Relaxed crystal structures

Pt3Ge2 (Cmcm), relaxed in PBEsol:
{"group": "Cmcm", "cell": {"a": 3.472, "b": 12.139, "c": 7.585}, "sites": [["Pt", "4c", 0, 0.4661, 0.25], ["Pt", "8f", 0, 0.3396, 0.5583], ["Ge", "4a", 0, 0, 0], ["Ge", "4c", 0, 0.2565, 0.25]]}
